Relaxed point defects in LaSrGeAlO6 (P4/nmm)

Each is one defect in a periodic cell, named by the atoms that it adds and removes. Nearby atoms may have rearranged, and its site needn't be the most stable one. Unless it was free, the lattice is the bulk crystal's, which may come from another functional.

One interstitial Au atom (Al8AuGe8La8O48Sr8, charge +3), loosely relaxed in r2SCAN:
81
Lattice="-10.748 0 0 0 -10.748 0 -5.374 -5.374 7.6093" pbc="T T T"
O -8.084 -10.727 0.002
O -2.69 -10.744 -0.001
O -8.063 -5.377 0
La -5.397 -5.391 0.015
O -2.72 -5.346 0.004
La -2.67 -2.664 0.016
Al -7.991 -10.819 1.825
O -9.409 -9.418 1.837
O -4.034 -9.411 1.805
Ge -10.824 -7.988 1.815
O -4.001 -6.73 1.8
O -1.353 -6.698 1.809
O -6.649 -6.649 1.81
O -1.342 -4.052 1.806
O -9.41 -4.043 1.807
O -6.724 -3.996 1.807
O -1.4 -1.4 1.804
O -6.707 -1.345 1.814
O -4.057 -1.347 1.8
Al -2.741 -10.754 1.903
O -6.732 -9.367 1.872
O -1.326 -9.41 1.866
Ge -5.327 -8.059 1.902
O -9.388 -6.752 1.862
Al -2.693 -5.371 1.936
Al -8.056 -5.321 1.904
O -4.038 -4.034 1.853
Ge -10.751 -2.737 1.902
Ge -5.375 -2.688 1.927
O -9.431 -1.345 1.864
O -5.391 -13.421 3.796
Sr -11.227 -11.227 3.805
O -8.013 -10.795 3.805
O -2.8 -10.777 3.804
Sr -5.354 -10.74 3.796
Au -9.408 -9.41 3.8
Sr -2.707 -8.073 3.806
O -10.796 -8.019 3.795
O -5.262 -8.036 3.797
Sr -7.582 -7.584 3.797
O -13.419 -5.392 3.806
Sr -10.74 -5.355 3.803
O -8.031 -5.262 3.804
Sr -5.294 -5.292 3.8
O -10.779 -2.802 3.797
Sr -2.769 -2.772 3.802
Sr -8.069 -2.709 3.799
Al -10.754 -13.491 5.697
Al -5.37 -13.442 5.667
O -9.421 -12.062 5.738
Ge -13.483 -10.754 5.699
O -12.077 -9.446 5.729
O -6.736 -9.403 5.734
Al -5.321 -8.059 5.698
O -9.379 -6.721 5.737
Ge -13.435 -5.377 5.675
Ge -8.059 -5.328 5.699
O -14.772 -14.78 5.75
O -12.086 -14.816 5.794
O -9.4 -14.77 5.794
O -6.721 -14.761 5.797
O -12.16 -12.163 5.791
O -14.809 -12.083 5.803
O -6.709 -12.115 5.793
Ge -7.986 -10.825 5.788
O -14.777 -9.402 5.796
O -9.401 -9.396 5.764
Al -10.819 -7.994 5.776
O -14.753 -6.719 5.801
O -12.102 -6.721 5.787
O -6.662 -6.665 5.799
La -10.736 -16.111 7.604
O -16.09 -13.467 7.598
La -8.089 -13.464 7.606
La -13.41 -13.422 7.586
O -10.746 -13.434 7.602
La -16.097 -10.722 7.605
La -13.45 -8.075 7.607
O -10.726 -8.087 7.6
O -5.373 -8.069 7.602
La -5.39 -5.402 7.586

One interstitial Au atom (Al8AuGe8La8O48Sr8, charge +1), loosely relaxed in r2SCAN:
81
Lattice="-10.748 0 0 0 -10.748 0 -5.374 -5.374 7.6093" pbc="T T T"
O -2.555 -5.498 0.028
La -5.405 -5.387 0.013
La -2.667 -2.664 0.015
O -5.515 -2.582 0
O -9.442 -9.4 1.384
O -9.427 -4.046 1.747
O -4.061 -4.041 1.748
Al -8.048 -10.766 1.831
O -4.061 -9.423 1.751
Ge -10.773 -8.042 1.823
O -9.36 -6.754 1.825
O -3.989 -6.75 1.798
O -6.753 -3.977 1.83
O -1.357 -4.043 1.832
O -4.052 -1.352 1.79
O -1.412 -1.403 1.842
O -9.44 -1.345 1.823
O -6.712 -12.061 1.898
Al -2.747 -10.747 1.892
O -1.347 -9.419 1.859
O -6.762 -9.336 1.865
Ge -5.339 -8.057 1.895
O -12.067 -6.709 1.928
O -6.629 -6.619 1.863
Al -2.677 -5.394 1.923
Al -8.067 -5.32 1.892
Ge -10.758 -2.731 1.894
Ge -5.401 -2.667 1.913
Sr -8.071 -13.417 3.792
Sr -11.221 -11.189 3.797
O -7.976 -10.859 3.793
Sr -5.408 -10.742 3.792
O -2.829 -10.741 3.793
Au -9.378 -9.436 3.792
Sr -13.416 -8.067 3.79
O -5.255 -8.068 3.788
O -10.792 -8.003 3.784
Sr -7.622 -7.6 3.783
Sr -10.753 -5.393 3.792
O -8.099 -5.251 3.797
Sr -5.317 -5.295 3.793
O -2.756 -5.333 3.795
O -10.729 -2.797 3.784
Sr -2.764 -2.76 3.788
O -5.33 -2.718 3.787
Al -10.759 -13.483 5.686
Al -5.402 -13.414 5.664
O -12.196 -12.185 5.717
O -6.753 -12.1 5.681
Ge -13.491 -10.751 5.687
O -12.069 -9.472 5.712
O -6.739 -9.389 5.726
Al -5.334 -8.061 5.686
Al -10.772 -8.049 5.744
O -12.109 -6.748 5.662
O -6.667 -6.655 5.735
Ge -13.426 -5.391 5.665
Ge -8.068 -5.325 5.689
O -12.072 -4.081 5.75
O -14.769 -14.765 5.835
O -9.398 -14.756 5.834
O -6.721 -14.763 5.753
O -4.089 -12.06 5.789
O -9.464 -12.045 5.758
Ge -8.049 -10.769 5.768
O -14.772 -9.389 5.831
O -14.773 -6.71 5.788
O -9.385 -6.712 5.756
O -9.393 -9.399 6.204
La -13.42 -13.42 7.57
O -10.806 -13.402 7.594
La -8.061 -13.429 7.594
O -5.524 -13.308 7.564
O -13.394 -10.777 7.595
La -5.389 -10.751 7.599
La -13.435 -8.05 7.593
O -5.426 -8.04 7.593
O -13.314 -5.476 7.575
La -10.764 -5.385 7.593
O -8.028 -5.392 7.597
La -5.408 -5.397 7.57

One interstitial Au atom (Al8AuGe8La8O48Sr8, charge -1), loosely relaxed in r2SCAN:
81
Lattice="-10.748 0 0 0 -10.748 0 -5.374 -5.374 7.6093" pbc="T T T"
La -8.159 -8.072 0.043
La -2.759 -8.024 0.012
O -8.214 -5.429 0.006
La -0.076 -5.38 0.035
La -2.749 -2.703 0.046
O -7.958 -0.084 0.031
La -5.414 -5.345 0.096
O -1.429 -9.4 1.796
O -9.463 -9.274 1.804
O -4.006 -9.341 1.825
O -6.843 -9.183 1.753
O -6.765 -6.725 1.814
O -6.661 -4.205 1.752
O -4.103 -4.083 1.799
O -1.407 -4.061 1.794
O -1.401 -1.326 1.782
O -5.707 -11.303 1.91
Al -2.749 -10.785 1.944
Ge -10.844 -8.071 1.935
Ge -5.402 -8.056 1.926
O -9.508 -6.703 1.88
O -4.078 -6.72 1.906
O -1.428 -6.717 1.856
Al -8.102 -5.379 1.919
Al -2.774 -5.36 1.946
O -9.485 -4.081 1.852
Ge -5.49 -2.495 1.921
O -7.4 -1.974 1.919
O -3.736 -1.628 1.878
Au -9.66 -11.463 2.004
Al -7.392 -10.878 1.954
Ge -10.839 -2.737 1.951
Sr -8.13 -8.091 3.747
Sr -5.43 -5.318 3.711
O -5.452 -13.42 3.788
O -7.9 -10.679 3.777
O -2.73 -10.7 3.849
O -10.881 -8.098 3.818
O -5.437 -8.076 3.81
Sr -2.767 -8.028 3.802
Sr -10.828 -5.393 3.766
O -8.092 -5.37 3.775
O -2.738 -5.319 3.827
O -10.959 -2.807 3.835
Sr -2.764 -2.717 3.814
Sr -8.168 -13.509 3.914
Sr -5.309 -10.676 4.055
Sr -11.015 -10.619 4.102
O -9.461 -12.06 5.619
Ge -8.137 -5.385 5.61
O -9.455 -14.756 5.692
O -6.803 -14.75 5.713
Al -10.83 -13.402 5.662
Al -5.445 -13.4 5.652
O -4.092 -12.102 5.746
Ge -13.519 -10.759 5.738
Ge -8.109 -10.739 5.651
Al -10.812 -8.014 5.692
Al -5.453 -8.042 5.677
O -12.143 -6.696 5.678
O -9.461 -6.709 5.674
O -6.784 -6.7 5.716
Ge -13.482 -5.372 5.708
O -4.106 -14.784 5.803
O -12.179 -14.737 5.843
O -12.162 -12.064 5.805
O -6.776 -12.08 5.779
O -9.467 -9.39 5.751
O -6.775 -9.407 5.805
O -4.089 -9.399 5.772
O -4.098 -6.69 5.759
O -12.174 -9.382 5.875
La -10.696 -5.291 7.414
La -5.609 -5.3 7.404
O -8.132 -5.359 7.537
O -10.687 -13.357 7.569
O -5.481 -13.393 7.578
O -8.156 -10.811 7.588
La -13.548 -8.106 7.571
O -5.454 -8.089 7.564
O -10.801 -7.93 7.607

One interstitial Au atom (Al8AuGe8La8O48Sr8, atomic moments summing to 0.9 μB), loosely relaxed in r2SCAN:
81
Lattice="-10.748 0 0 0 -10.748 0 -5.374 -5.374 7.6093" pbc="T T T"
La -5.422 -10.702 0.015
O -5.826 -2.328 0.067
O -9.447 -9.472 1.717
O -3.95 -6.777 1.75
O -4.066 -9.445 1.77
O -1.378 -9.412 1.838
O -6.763 -9.294 1.837
O -9.307 -6.777 1.769
O -12.025 -6.697 1.835
O -6.603 -6.598 1.825
O -9.467 -4.1 1.768
O -4.119 -4.055 1.752
O -1.387 -4.021 1.822
O -6.806 -3.946 1.843
O -9.422 -1.399 1.796
O -4.009 -1.382 1.753
O -1.36 -1.372 1.806
Al -2.734 -10.758 1.869
Al -8.064 -10.749 1.925
Ge -10.725 -8.089 1.89
Ge -5.319 -8.053 1.873
Al -2.684 -5.386 1.875
Al -8.062 -5.32 1.866
Ge -10.758 -2.745 1.883
Ge -5.428 -2.643 1.892
O -6.671 -11.978 1.963
Sr -7.695 -7.709 3.592
Sr -11.062 -11.077 3.651
O -7.913 -10.974 3.721
O -10.778 -7.982 3.733
Sr -5.367 -10.75 3.768
O -2.765 -10.777 3.758
Sr -13.398 -8.073 3.764
O -5.265 -8.028 3.751
Sr -10.766 -5.409 3.782
O -8.106 -5.324 3.773
Sr -5.336 -5.308 3.759
O -2.763 -5.342 3.753
O -10.746 -2.771 3.759
Sr -8.063 -2.71 3.776
O -5.318 -2.712 3.77
Sr -2.741 -2.736 3.751
Au -9.369 -9.371 4.607
Al -5.36 -13.458 5.636
Al -5.342 -8.075 5.64
O -12.221 -6.743 5.609
Ge -13.456 -5.369 5.634
Al -10.743 -13.476 5.65
O -12.159 -12.162 5.681
O -6.721 -12.223 5.74
Ge -7.938 -10.874 5.669
Ge -13.448 -10.738 5.65
O -12.067 -9.452 5.696
O -6.554 -9.505 5.721
O -6.774 -6.773 5.697
Ge -8.085 -5.37 5.663
O -12.061 -4.086 5.719
O -6.658 -4.108 5.713
O -14.726 -14.726 5.77
O -9.354 -14.735 5.781
O -9.438 -12.128 5.782
O -4.076 -12.045 5.769
O -14.701 -9.339 5.757
O -9.511 -6.619 5.8
O -4.113 -6.639 5.772
Al -10.897 -7.936 5.893
O -9.694 -9.094 6.677
La -8.028 -13.461 7.579
O -5.397 -13.456 7.584
La -13.444 -13.443 7.562
O -10.809 -13.441 7.579
O -13.401 -10.764 7.572
La -10.782 -10.828 7.582
O -7.932 -10.835 7.575
La -5.36 -10.785 7.583
O -5.403 -8.066 7.575
La -13.521 -8.029 7.601
La -7.972 -8.034 7.602
O -13.395 -5.394 7.588
O -8 -5.37 7.577
La -5.381 -5.371 7.572

One interstitial Au atom (Al8AuGe8La8O48Sr8, charge +2, atomic moments summing to 0.9 μB), loosely relaxed in r2SCAN:
81
Lattice="-10.748 0 0 0 -10.748 0 -5.374 -5.374 7.6093" pbc="T T T"
O -9.451 -9.435 1.688
Al -8.013 -10.799 1.845
O -4.078 -9.441 1.779
Ge -10.815 -7.998 1.832
O -9.356 -6.771 1.833
O -3.974 -6.763 1.782
O -1.321 -6.661 1.813
O -6.62 -6.611 1.834
O -9.448 -4.072 1.777
O -4.079 -4.065 1.808
O -6.768 -3.961 1.82
O -1.384 -4.016 1.819
O -9.41 -1.374 1.833
O -4.029 -1.379 1.781
O -1.38 -1.371 1.801
O -6.68 -1.305 1.82
Al -2.747 -10.75 1.891
O -1.372 -9.383 1.862
O -6.771 -9.327 1.879
Ge -5.335 -8.055 1.893
Al -2.694 -5.377 1.919
Al -8.063 -5.321 1.89
Ge -10.758 -2.734 1.892
Ge -5.388 -2.681 1.912
Sr -11.217 -11.208 3.805
O -7.972 -10.864 3.803
O -2.815 -10.771 3.791
Sr -5.378 -10.741 3.786
Au -9.419 -9.406 3.792
Sr -2.698 -8.068 3.796
O -5.259 -8.037 3.789
O -10.857 -7.94 3.78
Sr -7.601 -7.599 3.776
Sr -10.752 -5.363 3.789
O -2.71 -5.378 3.797
O -8.066 -5.266 3.796
Sr -5.31 -5.294 3.798
O -10.758 -2.795 3.785
Sr -2.767 -2.765 3.784
Sr -8.073 -2.697 3.793
O -5.367 -2.683 3.786
Al -10.761 -13.488 5.69
Al -5.384 -13.43 5.664
O -12.204 -12.197 5.746
O -9.469 -12.038 5.749
Ge -13.489 -10.754 5.688
O -12.053 -9.482 5.704
O -6.705 -9.425 5.717
Al -5.329 -8.058 5.689
Al -10.814 -8.009 5.74
O -9.415 -6.688 5.749
Ge -13.437 -5.379 5.67
Ge -8.066 -5.327 5.689
O -6.693 -14.792 5.764
O -14.746 -14.742 5.775
O -9.377 -14.737 5.804
O -6.756 -12.145 5.768
O -4.104 -12.044 5.8
Ge -8.011 -10.809 5.751
O -14.745 -9.366 5.801
O -12.146 -6.755 5.765
O -14.796 -6.681 5.801
O -6.696 -6.689 5.781
O -12.057 -4.1 5.761
O -9.374 -9.374 5.894
La -13.429 -13.429 7.588
O -10.79 -13.424 7.595
La -8.073 -13.445 7.598
O -5.413 -13.422 7.586
O -13.409 -10.759 7.595
La -10.767 -10.754 7.603
O -8.039 -10.759 7.605
La -5.379 -10.735 7.593
La -13.445 -8.057 7.601
O -10.791 -8.055 7.594
O -5.401 -8.065 7.593
La -8.05 -8.043 7.608
O -13.409 -5.379 7.6
La -10.756 -5.376 7.591
O -8.05 -5.369 7.597
La -5.398 -5.392 7.582
